Relaxed point defects in Na2TlAgF6 (R3)

Each is one defect in a periodic cell, named by the atoms that it adds and removes. Nearby atoms may have rearranged, and its site needn't be the most stable one. Unless it was free, the lattice is the bulk crystal's, which may come from another functional.

One F vacancy (Ag6F35Na12Tl6, charge +1), relaxed in r2SCAN:
59
Lattice="-2.9139 8.4117 -5.0824 -5.8278 6.7294 5.0824 5.8278 6.7294 5.0824" pbc="T T T"
F -3.93 9.947 -3.592
Ag -2.9 8.361 -1.82
F -1.486 6.511 -0.965
F 1.283 11.684 -0.954
F -2.011 10.358 -0.924
F -4.546 11.684 -0.924
F -2.199 13.258 -0.947
Na -0.008 0.011 0.007
Na -5.827 10.111 -0.025
Na 0.029 10.091 -0.05
Na -2.939 15.139 0.018
Tl -2.897 11.775 0.537
Tl -0.121 6.817 0.708
F -1.095 5.11 1.516
F 1.85 6.462 1.459
F -3.825 6.621 1.464
F -0.918 8.613 1.527
F 1.825 10.121 1.457
F -0.956 11.656 1.471
F 2.106 13.509 1.527
F -1.111 15.222 1.494
F -6.958 15.314 1.528
F -3.933 16.676 1.526
F -4.073 10.262 1.595
F -6.801 11.632 1.556
F -3.766 13.48 1.582
Na -5.886 13.563 2.317
Na 2.887 8.35 2.391
Na 0.006 13.479 2.422
Na -0.008 3.32 2.458
Na -2.974 8.471 2.462
Ag -2.909 5.027 3.234
Ag -5.914 10.032 3.18
Ag 2.906 5.04 3.288
Ag 0.011 10.139 3.255
Ag -2.882 15.155 3.252
F 3.826 7.043 4.106
F -2.031 7.061 4.128
F 1.252 8.285 4.093
F -4.601 8.386 4.138
F -2.2 9.946 4.131
F 3.648 9.889 4.104
F 0.943 12.1 4.12
F -1.63 13.342 4.147
F 0.774 14.952 4.14
F -2.001 17.133 4.14
F -5.002 14.718 4.22
F -2.125 19.98 4.197
Na 2.921 11.751 5.063
Na -2.765 11.784 5.203
Tl 2.892 8.4 5.584
Tl -2.921 8.457 5.595
Tl 0.048 13.469 5.601
Tl -2.911 18.489 5.625
F -3.796 10.213 6.534
F -0.897 15.192 6.506
F 2.066 10.157 6.551
F -1.031 11.889 6.637
Na 0.025 10.093 7.535

One F vacancy (Ag6F35Na12Tl6, charge -1), relaxed in r2SCAN:
59
Lattice="-2.9139 8.4117 -5.0824 -5.8278 6.7294 5.0824 5.8278 6.7294 5.0824" pbc="T T T"
F -3.975 9.954 -3.603
Ag -2.868 8.357 -1.9
F -1.976 10.441 -1.014
F 1.266 11.625 -1
F -2.202 13.231 -1.011
F -1.638 6.549 -0.915
F -4.594 11.697 -0.89
Na -5.808 10.086 0.027
Na 0.008 10.061 -0.013
Na -2.915 5.023 0.074
Tl -2.874 11.747 0.531
Tl -0.015 6.709 0.561
F -0.906 11.662 1.425
F 1.971 13.488 1.421
F -1.011 15.082 1.373
F -1.09 5.099 1.539
F 1.946 6.465 1.511
F -3.87 6.595 1.55
F -0.877 8.454 1.484
F -3.977 10.14 1.456
F 1.808 10.171 1.489
F -3.716 13.447 1.54
F -7.072 14.962 1.533
F -3.511 16.673 1.491
F -6.836 11.589 1.553
Na 2.898 8.383 2.387
Na -5.812 13.435 2.443
Na -0.194 3.311 2.495
Na 0.023 13.442 2.469
Na -2.929 8.45 2.67
Ag -2.893 15.212 3.164
Ag 2.927 5.004 3.272
Ag -5.867 10.076 3.251
Ag -0.015 10.057 3.279
Ag -2.904 5.19 3.425
F 1.269 8.198 4.019
F -2.147 10.09 3.988
F 3.857 7.042 4.067
F -4.683 8.386 4.086
F 3.54 9.894 4.103
F -1.59 13.505 4.132
F -2.242 19.983 4.087
F -4.914 12.054 4.193
F 0.919 12.087 4.184
F -5.051 14.893 4.187
F 0.841 14.946 4.163
F -1.953 17.167 4.176
F -2.104 7.121 4.294
Na -2.834 11.892 4.924
Na -0.1 6.73 5.062
Na -5.771 6.773 5.067
Tl 2.849 8.372 5.547
Tl 0.05 13.492 5.645
Tl -2.914 18.52 5.601
Tl -3.015 8.71 6.016
F -0.897 15.219 6.522
F 2.149 10.132 6.619
F -1.121 11.889 6.56
Na 0.054 10.116 7.493

One Na vacancy (Ag6F36Na11Tl6, charge -1), loosely relaxed in r2SCAN:
59
Lattice="-2.9139 8.4117 -5.0824 -5.8278 6.7294 5.0824 5.8278 6.7294 5.0824" pbc="T T T"
Na -2.919 8.39 -5.021
F -3.923 9.915 -3.526
Ag -2.882 8.404 -1.798
F -1.656 6.577 -0.98
F 0.709 8.202 -0.974
F -1.978 10.41 -0.962
F -4.548 11.674 -0.998
F 1.273 11.652 -0.949
F -2.197 13.253 -0.94
Na -5.831 10.117 -0.022
Na 0.011 10.084 -0.007
Na -2.885 15.136 0.065
Tl -0.034 6.729 0.535
Tl -2.918 11.755 0.529
F -1.068 5.043 1.423
F -0.94 11.689 1.424
F -3.957 6.377 1.503
F 1.919 6.582 1.517
F -0.636 8.502 1.511
F 1.855 10.178 1.501
F -4.145 10.332 1.498
F -6.818 11.664 1.494
F -3.704 13.515 1.545
F 2.052 13.516 1.509
F -6.895 15.229 1.491
F -1.076 15.209 1.52
F -3.915 16.692 1.498
Na 0.031 3.339 2.415
Na 2.897 8.393 2.443
Na -5.799 13.477 2.421
Na -0.01 13.458 2.46
Ag -2.911 5.064 3.216
Ag -5.8 10.104 3.221
Ag -0.027 10.072 3.214
Ag 2.893 5.021 3.271
Ag -2.931 15.157 3.278
F 3.656 9.867 4.126
F 0.889 12.078 4.106
F 0.736 14.949 4.125
F -1.991 17.155 4.106
F -2.207 19.989 4.141
F 3.835 7.014 4.153
F 1.284 8.283 4.152
F -4.903 12.12 4.153
F -1.64 13.375 4.163
F -1.964 6.874 4.284
F -4.726 8.37 4.293
F -2.055 10.009 4.293
Na 2.889 11.741 5.062
Na -2.921 11.817 5.142
Tl -2.91 8.414 5.48
Tl 2.924 8.4 5.613
Tl 0.022 13.478 5.627
Tl -2.913 18.51 5.602
F -0.916 15.227 6.513
F -3.74 10.132 6.584
F 2.053 10.124 6.578
F -1.114 11.918 6.643
Na -0.033 10.113 7.489

One Ag vacancy (Ag5F36Na12Tl6, charge -1), relaxed in r2SCAN:
59
Lattice="-2.9139 8.4117 -5.0824 -5.8278 6.7294 5.0824 5.8278 6.7294 5.0824" pbc="T T T"
Na -2.914 8.409 -4.944
F -3.876 10.096 -3.744
Na -2.9 11.702 -2.586
F 1.284 11.577 -1.012
F -1.574 6.487 -0.921
F -1.936 10.528 -0.9
F -4.566 11.712 -0.907
F -2.192 13.318 -0.929
Na -2.936 5.07 0.026
Na -5.788 10.108 0.032
Na -0.01 10.059 0.002
Na -2.93 15.156 0.025
Tl -0.01 6.683 0.536
Tl -2.887 11.801 0.55
F 1.93 13.455 1.334
F -6.79 15.115 1.336
F -3.92 6.581 1.531
F 1.917 6.565 1.526
F -0.814 8.456 1.521
F 1.835 10.136 1.458
F -6.819 11.632 1.481
F -0.952 11.676 1.547
F -3.772 13.53 1.513
F -1.099 15.24 1.489
F -3.884 16.705 1.469
F -1.081 5.08 1.553
F -4.003 10.221 1.552
Na -2.918 8.427 2.395
Na 2.89 8.395 2.435
Na -5.877 13.459 2.48
Na 0.048 13.524 2.485
Ag 2.92 5.004 3.327
Ag -2.922 5.069 3.303
Ag -5.869 10.105 3.318
Ag 0.004 10.097 3.253
Ag -2.894 15.144 3.281
F 3.832 7.037 4.121
F -1.947 7.092 4.063
F -4.568 8.29 4.108
F 1.254 8.293 4.131
F -2.195 9.904 4.127
F 3.557 9.923 4.079
F -4.855 12.055 4.149
F -1.954 17.148 4.112
F -2.21 19.995 4.108
F 0.886 12.065 4.173
F -1.689 13.313 4.153
F -5.057 14.91 4.169
F 0.593 14.948 4.168
Na -2.91 11.757 5.137
Tl -2.914 8.403 5.574
Tl 2.914 8.423 5.585
Tl -0.022 13.487 5.617
Tl -2.919 18.492 5.579
F -3.745 10.136 6.584
F 2.047 10.158 6.566
F -1.092 11.871 6.599
F -0.873 15.22 6.625
Na -0.001 10.104 7.502

One interstitial F atom (Ag6F37Na12Tl6, charge -1), loosely relaxed in r2SCAN:
61
Lattice="-2.9139 8.4117 -5.0824 -5.8278 6.7294 5.0824 5.8278 6.7294 5.0824" pbc="T T T"
F -4.55 10.005 -2.828
Ag -2.852 8.456 -1.94
F -1.602 6.622 -0.991
F -1.978 10.425 -0.925
F 1.286 11.653 -0.868
F -2.158 13.297 -0.912
F -4.594 11.899 -0.777
Na -5.751 10.106 -0.063
Na 0.029 10.079 0.023
Na -2.992 15.172 0.064
Tl 0.028 6.686 0.51
F 0.413 2.105 0.643
Tl -2.87 11.812 0.557
F -3.699 6.579 1.301
F -6.871 14.998 1.378
F -1.071 5.104 1.482
F 1.954 6.623 1.502
F -0.743 8.469 1.489
F -3.955 10.165 1.457
F 1.854 10.164 1.54
F -0.936 11.644 1.526
F 2.073 13.521 1.476
F -1.17 15.191 1.498
F -4.133 16.684 1.454
F -6.797 11.55 1.553
F -3.684 13.52 1.608
Na -2.796 8.402 2.301
Na 0.05 3.34 2.413
Na -5.773 13.377 2.422
Na 2.941 8.412 2.491
Na 0.017 13.505 2.474
Ag -2.955 5.144 3.22
Ag -0.052 10.065 3.338
Ag -2.928 15.163 3.275
Ag 2.957 5.087 3.351
Ag -5.692 9.899 3.409
F -4.438 7.866 3.616
F -1.964 7.109 4.117
F -2.329 9.914 4.055
F 0.899 12.06 4.118
F -5.09 14.914 4.138
F -1.973 17.117 4.13
F -2.197 19.918 4.105
F 1.264 8.297 4.178
F 3.656 9.846 4.171
F -4.862 12.029 4.154
F -1.586 13.391 4.196
F 0.851 14.896 4.208
F 3.826 7.064 4.263
Na 2.942 11.755 4.996
Na -2.838 11.802 5.145
Tl -3.199 8.422 5.495
Tl -2.866 18.487 5.638
Tl 2.871 8.454 5.705
Tl 0.096 13.472 5.665
F 1.89 10.245 6.488
F -0.844 15.202 6.577
F -3.439 10.257 6.717
F -1.024 11.94 6.67
Na -0.138 10.029 7.504
Na 0.043 13.44 10.069

One interstitial Na atom (Ag6F36Na13Tl6, charge +1), loosely relaxed in r2SCAN:
61
Lattice="-2.9139 8.4117 -5.0824 -5.8278 6.7294 5.0824 5.8278 6.7294 5.0824" pbc="T T T"
F -4.089 9.973 -3.535
Ag -2.885 8.371 -1.82
F -2.043 10.396 -0.952
F 1.353 11.638 -0.983
F -2.212 13.227 -0.967
F -1.629 6.64 -0.901
F 0.749 8.219 -0.919
F -4.666 11.544 -0.823
Na -2.883 5.059 -0.005
Na -0.011 10.108 -0.035
Na -8.673 15.088 -0.018
Na -2.906 15.119 0.002
Tl -2.893 11.775 0.545
Tl 0.017 6.736 0.565
Na -5.79 10.116 0.575
F 1.805 10.174 1.444
F -0.927 11.672 1.448
F -1.064 5.07 1.476
F 1.97 6.528 1.467
F -3.854 6.554 1.505
F -0.837 8.485 1.498
F -3.728 13.535 1.492
F 2.073 13.558 1.473
F -6.899 15.239 1.527
F -3.812 16.663 1.509
F -0.962 15.37 1.559
F -3.9 10.259 1.705
F -6.892 11.673 1.686
Na 2.915 8.395 2.204
Na 0.055 3.344 2.41
Na 0.017 13.446 2.419
Na -2.877 8.399 2.47
Na -5.804 13.483 2.478
Na 0.019 16.81 3.045
Ag 2.922 4.984 3.224
Ag 0.03 10.13 3.221
Ag -2.841 5.05 3.254
Ag -2.935 15.147 3.283
Ag -5.792 10.103 3.531
F 1.247 8.169 3.923
F 3.545 9.957 3.928
F 3.949 6.987 3.986
F -1.972 7.021 4.146
F -4.881 12.125 4.145
F 0.956 12.141 4.115
F -1.591 13.422 4.141
F -2.096 19.921 4.137
F -4.524 8.289 4.18
F -2.095 9.863 4.177
F 0.731 15.103 4.259
F -1.804 17.073 4.276
Na -2.866 11.775 5.043
Tl 2.924 8.379 5.26
Tl -2.848 8.397 5.637
Tl 0.039 13.455 5.63
Tl -2.899 18.511 5.633
F -1.051 11.821 6.539
F 2.178 9.95 6.622
F -3.737 10.141 6.563
F -0.75 15.123 6.757
Na 0.03 10.11 7.499

One interstitial Ag atom (Ag7F36Na12Tl6, charge +1), loosely relaxed in r2SCAN:
61
Lattice="-2.9139 8.4117 -5.0824 -5.8278 6.7294 5.0824 5.8278 6.7294 5.0824" pbc="T T T"
F -3.908 10.039 -3.71
Ag -2.871 8.395 -1.848
F -2.058 10.4 -0.951
F 1.324 11.659 -0.952
F -2.196 13.21 -0.962
F -1.633 6.65 -0.909
F 0.751 8.209 -0.923
F -4.664 11.625 -0.74
Na -2.896 5.061 -0.036
Na -0.005 10.093 -0.03
Na -2.896 15.103 -0.019
Tl 0.007 6.729 0.56
Na -5.795 10.121 0.631
Tl -2.862 11.781 0.58
F -1.015 15.21 1.418
F -1.074 5.055 1.47
F 1.951 6.522 1.476
F -3.839 6.552 1.505
F -0.833 8.483 1.495
F 1.802 10.173 1.457
F -0.902 11.643 1.465
F -3.718 13.536 1.51
F 2.057 13.601 1.487
F -6.885 15.22 1.51
F -3.804 16.643 1.521
F -3.886 10.263 1.724
F -6.917 11.683 1.699
Na 2.91 8.385 2.232
Na 0.106 3.373 2.405
Na 0.01 13.424 2.424
Na -2.866 8.396 2.464
Na -5.795 13.47 2.476
Ag 0.037 16.834 2.988
Ag -2.877 5.046 3.233
Ag 2.919 5.006 3.237
Ag 0.045 10.117 3.237
Ag -2.921 15.131 3.276
Ag -5.8 10.079 3.591
F 1.247 8.179 3.931
F 3.548 9.946 3.932
F 3.923 7.007 3.993
F -1.96 7.002 4.136
F -4.488 8.275 4.148
F 0.944 12.153 4.106
F -2.118 19.918 4.142
F -2.077 9.861 4.187
F -4.887 12.111 4.151
F -1.585 13.424 4.155
F 0.782 15.075 4.324
F -1.875 17.071 4.314
Na -5.765 6.703 5.039
Na -2.868 11.77 5.047
Tl 2.908 8.39 5.282
Tl -2.833 8.38 5.627
Tl 0.04 13.432 5.659
Tl -2.93 18.537 5.665
F 2.036 10.091 6.465
F -3.7 10.13 6.565
F -1.078 11.824 6.563
F -0.756 15.106 6.768
Na -0.02 10.107 7.515

One interstitial Tl atom (Ag6F36Na12Tl7, charge +1), relaxed in r2SCAN:
61
Lattice="-2.9139 8.4117 -5.0824 -5.8278 6.7294 5.0824 5.8278 6.7294 5.0824" pbc="T T T"
Ag -2.919 8.365 -1.929
F -2.297 10.407 -0.973
F 1.331 11.6 -0.989
F -1.641 6.709 -0.922
F -2.242 13.162 -0.949
F -4.946 11.877 -0.202
Na -0.066 10.075 -0.091
Na -2.87 15.078 0.006
Tl 0.005 6.737 0.53
Tl -2.897 11.806 0.667
F -0.791 1.913 0.89
Na -5.882 10.1 0.948
F -1.075 5.054 1.439
F 1.777 10.138 1.379
F -0.884 11.623 1.409
F 2.009 13.649 1.437
F -1.003 15.257 1.429
F -3.804 6.502 1.498
F 1.933 6.463 1.451
F -0.816 8.498 1.456
F -6.901 15.214 1.478
F -3.799 16.615 1.501
F -3.617 13.595 1.638
F -3.856 10.272 1.824
F -7.084 11.71 1.835
Na 2.861 8.345 2.199
Na 0.236 3.438 2.293
Na -2.832 8.378 2.414
Na -0.043 13.417 2.4
Na -5.782 13.453 2.44
Tl 0.418 17.011 3.12
Ag -2.878 5.014 3.176
Ag 2.903 4.969 3.234
Ag 0.106 10.119 3.23
Ag -2.879 15.204 3.327
F 3.451 9.936 3.824
Ag -5.857 9.992 3.843
F 1.236 8.124 3.891
F 3.85 6.94 4.019
F -1.909 6.941 4.102
F -4.406 8.214 4.056
F -4.925 12.064 4.146
F 0.952 12.207 4.059
F -5.065 14.931 4.124
F -2.141 19.897 4.113
F -2.024 9.826 4.155
F -1.56 13.439 4.178
F -1.751 17.075 4.367
F 0.845 15.129 4.581
Na -5.769 6.717 4.944
Na -2.858 11.738 4.997
Na 2.942 11.799 4.972
Tl 2.892 8.414 5.277
Tl -2.798 8.327 5.568
Tl -2.962 18.544 5.646
Tl 0.048 13.38 5.705
F 1.938 10.129 6.327
F -3.593 10.099 6.54
F -1.098 11.776 6.554
F -0.787 14.983 6.893
Na -0.027 10.072 7.482

Na in place of one Tl atom (Ag6F36Na13Tl5, charge -2), loosely relaxed in r2SCAN:
60
Lattice="-2.9139 8.4117 -5.0824 -5.8278 6.7294 5.0824 5.8278 6.7294 5.0824" pbc="T T T"
F -3.958 9.966 -3.585
Ag -2.855 8.414 -1.887
F -4.552 11.618 -0.978
F -1.655 6.554 -0.93
F 0.709 8.21 -0.896
F -1.978 10.416 -0.924
F 1.278 11.659 -0.883
F -2.236 13.298 -0.907
Na -5.803 10.097 0.035
Na 0.001 10.089 0.023
Tl -0.005 6.697 0.54
Tl -2.916 11.77 0.52
F -1.065 5.044 1.456
F -3.873 6.624 1.457
F 1.955 6.668 1.455
F -0.869 8.444 1.476
F -3.977 10.137 1.455
F -0.951 11.675 1.458
F -3.778 13.458 1.529
F 2.01 13.508 1.479
F -7.04 15.147 1.55
F -1.065 15.162 1.476
F 2.067 3.582 1.558
F 1.809 10.201 1.567
F -6.805 11.611 1.563
F -3.786 16.627 1.568
Na 0.076 3.321 2.401
Na 2.923 8.42 2.443
Na -5.853 13.546 2.422
Na -0.009 13.45 2.447
Na -2.915 8.415 2.653
Ag 2.884 5.005 3.21
Ag -2.963 15.172 3.204
Ag -2.901 5.088 3.303
Ag -5.774 10.09 3.332
Ag -0.061 10.059 3.301
F -2.019 6.967 4.075
F 3.828 6.994 4.132
F -4.641 8.344 4.065
F 1.278 8.252 4.107
F -2.13 9.948 4.07
F 3.59 9.885 4.127
F -4.888 12.144 4.101
F 0.933 12.109 4.126
F 0.777 14.956 4.115
F -2.204 19.956 4.126
F -1.655 13.407 4.151
F -1.972 17.13 4.204
Na -5.724 6.786 5.086
Na -0.148 6.792 5.121
Na -2.91 11.675 5.104
Na 2.902 11.751 5.136
Na -2.929 8.42 5.648
Tl 2.885 8.38 5.595
Tl 0.019 13.492 5.604
Tl -2.899 18.521 5.638
F -0.885 15.233 6.529
F 2.065 10.137 6.611
F -1.032 11.907 6.597
Na -0.069 10.045 7.511

Ag in place of one Tl atom (Ag7F36Na12Tl5, charge -2), loosely relaxed in r2SCAN:
60
Lattice="-2.9139 8.4117 -5.0824 -5.8278 6.7294 5.0824 5.8278 6.7294 5.0824" pbc="T T T"
F -3.962 9.963 -3.571
Ag -2.898 8.372 -1.849
F -4.568 11.615 -0.953
F -1.642 6.543 -0.918
F 0.716 8.206 -0.91
F -1.989 10.394 -0.935
F 1.278 11.657 -0.91
F -2.239 13.268 -0.896
Na -5.82 10.089 0.046
Na 0.006 10.085 0.005
Na -3.019 15.176 0.028
Na -2.918 5.025 0.059
Tl -2.913 11.745 0.538
Tl -0.002 6.693 0.556
F -1.066 5.036 1.449
F -3.861 6.631 1.446
F 1.965 6.717 1.447
F -3.999 10.121 1.449
F -0.936 11.671 1.433
F -0.871 8.459 1.452
F -3.764 13.455 1.54
F 1.956 13.502 1.456
F -1.048 15.147 1.465
F 1.978 3.746 1.58
F 1.813 10.209 1.555
F -6.819 11.599 1.565
F -7.133 14.974 1.571
F -3.621 16.623 1.578
Na 0.039 3.323 2.435
Na -5.83 13.494 2.446
Na 2.931 8.448 2.451
Na -0.029 13.432 2.46
Na -2.908 8.422 2.642
Ag 2.88 5.057 3.247
Ag -2.925 15.159 3.239
Ag -2.909 5.078 3.297
Ag -5.783 10.098 3.339
Ag -0.039 10.063 3.28
F -1.909 6.942 3.954
F -4.691 8.282 3.99
F -2.15 10.058 3.952
F 3.834 7.025 4.13
F 1.286 8.255 4.101
F 3.59 9.891 4.141
F -4.879 12.142 4.107
F 0.948 12.114 4.131
F 0.739 14.963 4.11
F -2.217 19.971 4.118
F -1.644 13.384 4.152
F -1.972 17.156 4.205
Na -5.76 6.774 5.095
Na -2.9 11.713 5.11
Tl 2.873 8.39 5.605
Tl 0.027 13.494 5.612
Tl -2.906 18.535 5.64
Ag -2.924 8.42 5.77
F -0.895 15.228 6.525
F 2.072 10.153 6.615
F -1.031 11.898 6.602
Na -0.043 10.074 7.527

Tl in place of one Na atom (Ag6F36Na11Tl7, charge +2), relaxed in r2SCAN:
60
Lattice="-2.9139 8.4117 -5.0824 -5.8278 6.7294 5.0824 5.8278 6.7294 5.0824" pbc="T T T"
Tl -2.925 8.418 -4.935
F -3.92 9.893 -3.594
Ag -2.896 8.413 -1.447
F -1.615 6.573 -1.011
F -1.971 10.453 -1.002
F -4.553 11.66 -0.97
F -2.188 13.255 -0.965
F 1.32 11.762 -0.88
Na -2.89 5.045 -0.026
Na -5.803 10.072 -0.022
Na -0.01 10.111 -0.014
Na -2.938 15.101 -0.024
Tl 0.023 6.741 0.494
Tl -2.911 11.776 0.523
F -1.07 5.133 1.458
F 1.943 6.57 1.481
F -0.867 8.464 1.452
F -4 10.149 1.46
F 1.79 10.1 1.533
F -0.979 11.631 1.482
F -6.816 11.656 1.474
F -3.749 13.529 1.479
F 2.12 13.542 1.489
F -1.074 15.212 1.495
F -6.969 15.26 1.489
F -3.785 16.693 1.512
F -3.917 6.567 1.552
Na -0.012 3.391 2.433
Na -2.907 8.405 2.395
Na 2.922 8.36 2.421
Na -5.786 13.46 2.429
Na -0.029 13.429 2.462
Ag -2.815 5.041 3.201
Ag 2.828 5.006 3.198
Ag -0.034 10.082 3.222
Ag -5.825 10.168 3.186
Ag -2.899 15.114 3.258
F 1.262 8.252 4.08
F -2.236 9.897 4.081
F -4.907 12.077 4.107
F 0.913 12.06 4.148
F 0.706 14.914 4.119
F -5.106 14.96 4.096
F -1.963 17.173 4.074
F 3.9 6.934 4.242
F -2.102 7.045 4.213
F -4.685 8.273 4.234
F 3.692 9.777 4.208
F -1.638 13.359 4.154
F -2.138 20.113 4.243
Na -2.921 11.805 5.052
Tl -0.003 13.437 5.621
Tl -2.903 18.36 5.648
Tl -2.788 8.492 5.654
Tl 2.754 8.471 5.655
F -3.772 10.132 6.56
F 2.039 10.25 6.609
F -1.133 11.888 6.664
F -0.8 15.194 6.651
Na -0.009 10.146 7.536

Tl in place of one Ag atom (Ag5F36Na12Tl7, charge +2), relaxed in r2SCAN:
60
Lattice="-2.9139 8.4117 -5.0824 -5.8278 6.7294 5.0824 5.8278 6.7294 5.0824" pbc="T T T"
F -3.837 9.827 -3.466
Tl -2.923 8.421 -1.989
F -1.818 6.829 -1.019
F 0.636 8.236 -0.991
F -2.074 10.167 -1.033
F -4.53 11.589 -1.004
F -2.183 13.164 -0.941
F 1.27 11.777 -0.848
Na -2.901 5.026 -0.001
Na 0.024 10.138 0.006
Na -2.91 15.119 0.003
Tl -2.972 11.755 0.527
Tl 0.029 6.814 0.561
F -4.013 10.122 1.45
F -1.042 11.568 1.444
F -1.124 5.24 1.466
F -3.872 6.603 1.47
F 1.981 6.624 1.475
F -0.88 8.516 1.471
F -3.731 13.523 1.521
F -1.077 15.22 1.544
F 1.816 10.228 1.569
F -6.813 11.629 1.563
F 2.149 13.644 1.62
F -7.07 15.239 1.619
F -3.934 16.644 1.559
Na -0.041 3.48 2.364
Na 2.956 8.43 2.442
Na -5.764 13.443 2.41
Na -0.09 13.38 2.375
Na -2.91 8.405 2.474
Ag -2.889 5.033 3.236
Ag 2.896 5.071 3.202
Ag -5.789 10.091 3.226
Ag -0.012 10.107 3.266
Ag -2.95 15.121 3.272
F 1.246 8.308 4.116
F -2.182 9.921 4.124
F 0.957 12.148 4.084
F -1.577 13.4 4.143
F 0.98 14.978 4.061
F -2.062 6.998 4.229
F 3.783 7.016 4.196
F -4.543 8.345 4.189
F 3.736 9.846 4.23
F -5.018 12.128 4.178
F -2.021 17.084 4.153
F -2.107 19.943 4.213
Na -2.924 11.812 5.056
Na -0.027 16.81 5.079
Tl 2.861 8.398 5.617
Tl -2.893 8.462 5.626
Tl 0.025 13.397 5.624
Tl -2.884 18.478 5.635
F -3.772 10.148 6.625
F 2.111 10.151 6.617
F -1.085 11.815 6.596
F -0.77 15.168 6.552
Na -0.001 10.064 7.549
Na 0.004 13.454 9.958
